Relaxed structures: Pm-3m SrMg(110) on Pm-3m Ni3Ge(110)

2 cells of SrMg(110) on 3 of Ni3Ge(110), with [1-10] along [1-11]; the film is strained by +3.2% and +3.2% in the plane and −1.9% along its normal. The learned potential PET-MAD placed the film on the substrate, for up to three pairs of terminations. DFT then relaxed up to 6 Å on each side of the interface, with the rest of the substrate held and the rest of the film rigid, and the same atoms of each slab alone.

The interface (15 Ge, 8 Mg, 45 Ni and 8 Sr atoms), relaxed in r2SCAN+rVV10:
76
Lattice="3.5231 4.9824 0 -7.0462 4.9824 0 0 0 35.84" pbc="T T F"
Ni 0.001 0.003 7.133
Ge -3.523 2.494 7.115
Ge 0 2.494 7.115
Ni -3.522 4.985 7.133
Ni 0.001 4.985 7.133
Ge -3.523 7.477 7.115
Ni -1.762 1.26 8.24
Ni -1.762 3.729 8.24
Ni 1.761 3.729 8.24
Ni -5.285 6.242 8.24
Ni -1.762 6.242 8.24
Ni -1.762 8.711 8.24
Ge 0.001 0.001 9.534
Ni -3.523 2.493 9.543
Ni 0 2.493 9.543
Ge -3.522 4.983 9.534
Ge 0.001 4.983 9.534
Ni -3.523 7.475 9.543
Ni -5.285 3.738 10.759
Ni -1.762 3.738 10.759
Ni 1.761 3.738 10.759
Ni -5.285 6.227 10.759
Ni -1.762 6.227 10.759
Ni 1.761 6.227 10.759
Ni 0 0 12.005
Ge -3.523 2.491 12.005
Ge 0 2.491 12.005
Ni -3.523 4.982 12.005
Ni 0 4.982 12.005
Ge -3.523 7.474 12.005
Ni -1.763 1.255 13.235
Ni -1.761 3.726 13.232
Ni 1.758 3.744 13.25
Ni -5.286 6.229 13.232
Ni -1.762 8.717 13.232
Ni -1.759 6.22 13.251
Ge -0.012 0.014 14.496
Ni 0.018 2.488 14.52
Ge -3.514 4.969 14.495
Ge 0 4.982 14.497
Ni -3.524 7.473 14.478
Ni -0.02 7.477 14.52
Ni -1.778 1.262 15.689
Ni -1.747 3.724 15.683
Ni -5.251 6.215 15.702
Ni -1.799 8.732 15.701
Ni 1.785 3.73 15.755
Ni -1.786 6.235 15.756
Ni -0.001 4.979 16.949
Ni -0.023 0.108 16.996
Ni -3.504 4.873 16.994
Ge -3.524 7.471 16.967
Ge 0.108 2.484 17.106
Ge -0.11 7.477 17.102
Ni -1.657 3.69 18.073
Ni -5.105 6.194 18.136
Ni 1.648 6.268 18.081
Ni -1.944 8.748 18.134
Ni 1.833 3.768 18.253
Ni -1.832 6.19 18.252
Mg -0.003 4.972 19.68
Mg -3.524 7.467 19.851
Sr -0.015 1.134 20.125
Sr -3.514 3.827 20.125
Sr 1.737 3.708 22.874
Sr -1.752 6.225 22.874
Mg -1.771 2.474 22.976
Mg -5.294 4.963 22.981
Sr -0.007 1.233 25.754
Sr -3.53 3.724 25.754
Mg -0.003 4.971 25.827
Mg -3.526 7.462 25.827
Mg -1.77 2.476 28.533
Mg -5.293 4.967 28.533
Sr 1.75 3.721 28.677
Sr -1.773 6.212 28.677

The strained slab of Pm-3m SrMg(110) alone (8 Mg and 8 Sr atoms), relaxed in r2SCAN+rVV10:
16
Lattice="3.5231 4.9824 0 -7.0462 4.9824 0 0 0 22.4" pbc="T T F"
Sr -0.013 1.229 6.836
Sr -3.536 3.72 6.836
Mg -0.01 4.966 7.004
Mg -3.533 7.457 7.004
Mg -1.766 2.479 9.668
Mg -5.289 4.97 9.668
Sr 1.754 3.723 9.781
Sr -1.769 6.214 9.781
Sr -0.008 1.233 12.64
Sr -3.531 3.724 12.64
Mg -0.004 4.971 12.713
Mg -3.527 7.462 12.713
Mg -1.771 2.476 15.419
Mg -5.294 4.967 15.419
Sr 1.749 3.721 15.564
Sr -1.774 6.213 15.564

The interface (15 Ge, 8 Mg, 45 Ni and 8 Sr atoms), relaxed in r2SCAN+rVV10:
76
Lattice="3.5231 4.9824 0 -7.0462 4.9824 0 0 0 35.84" pbc="T T F"
Ni -1.761 1.265 7.046
Ni -1.76 3.726 7.045
Ni 1.763 3.726 7.045
Ni -5.285 6.247 7.046
Ni -1.761 6.247 7.046
Ni -1.76 8.709 7.045
Ge 0.001 0.003 8.054
Ge -3.522 4.985 8.054
Ge 0.001 4.985 8.054
Ni -3.522 2.495 8.174
Ni 0.001 2.495 8.174
Ni -3.522 7.477 8.174
Ni -5.284 3.744 9.421
Ni -1.761 3.744 9.421
Ni 1.762 3.744 9.421
Ni -5.284 6.226 9.421
Ni -1.761 6.226 9.421
Ni 1.762 6.226 9.421
Ni 0 0.001 10.612
Ge -3.522 2.493 10.635
Ge 0.001 2.493 10.635
Ni -3.523 4.984 10.612
Ni 0 4.984 10.612
Ge -3.522 7.475 10.635
Ni -1.762 1.246 11.871
Ni -5.285 3.737 11.871
Ni -1.762 3.737 11.871
Ni 1.762 3.737 11.871
Ni -5.285 6.228 11.871
Ni -1.762 6.228 11.871
Ge 0 -0.001 13.094
Ni -0.003 2.497 13.118
Ge -3.522 4.981 13.087
Ge -0.001 4.983 13.087
Ni -3.52 7.467 13.118
Ni 0 7.473 13.126
Ni -5.283 3.742 14.363
Ni -1.775 3.737 14.372
Ni 1.773 3.735 14.363
Ni -5.298 6.227 14.364
Ni -1.749 6.227 14.374
Ni 1.762 6.221 14.362
Ge -0.005 2.495 15.565
Ni -3.533 5.014 15.582
Ni 0.009 4.951 15.581
Ge -3.519 7.467 15.565
Ge 0 7.473 15.61
Ni -3.523 9.961 15.61
Ni -5.273 3.739 16.866
Ni 1.8 3.713 16.904
Ni -1.814 3.756 16.89
Ni -5.33 6.246 16.905
Ni -1.707 6.209 16.895
Ni 1.753 6.22 16.862
Ni -0.107 2.52 18.027
Ge 0.073 4.946 17.959
Ge -3.596 5.016 17.959
Ni -3.425 7.441 18.021
Ge -3.524 9.96 18.064
Ni -3.514 2.489 18.16
Mg -1.808 1.476 19.836
Mg -1.715 8.457 19.826
Sr -5.286 7.457 20.141
Sr -1.762 4.961 20.333
Sr -0.007 7.448 23.024
Sr -3.529 9.938 22.95
Mg 0.024 3.667 23.058
Mg -3.565 6.24 23.058
Sr -1.768 4.958 25.874
Mg 1.759 6.205 25.947
Sr -5.291 7.449 25.874
Mg -1.764 8.696 25.947
Mg -0.008 3.71 28.653
Mg -3.532 6.201 28.653
Sr -0.011 7.446 28.798
Sr -3.534 9.938 28.798
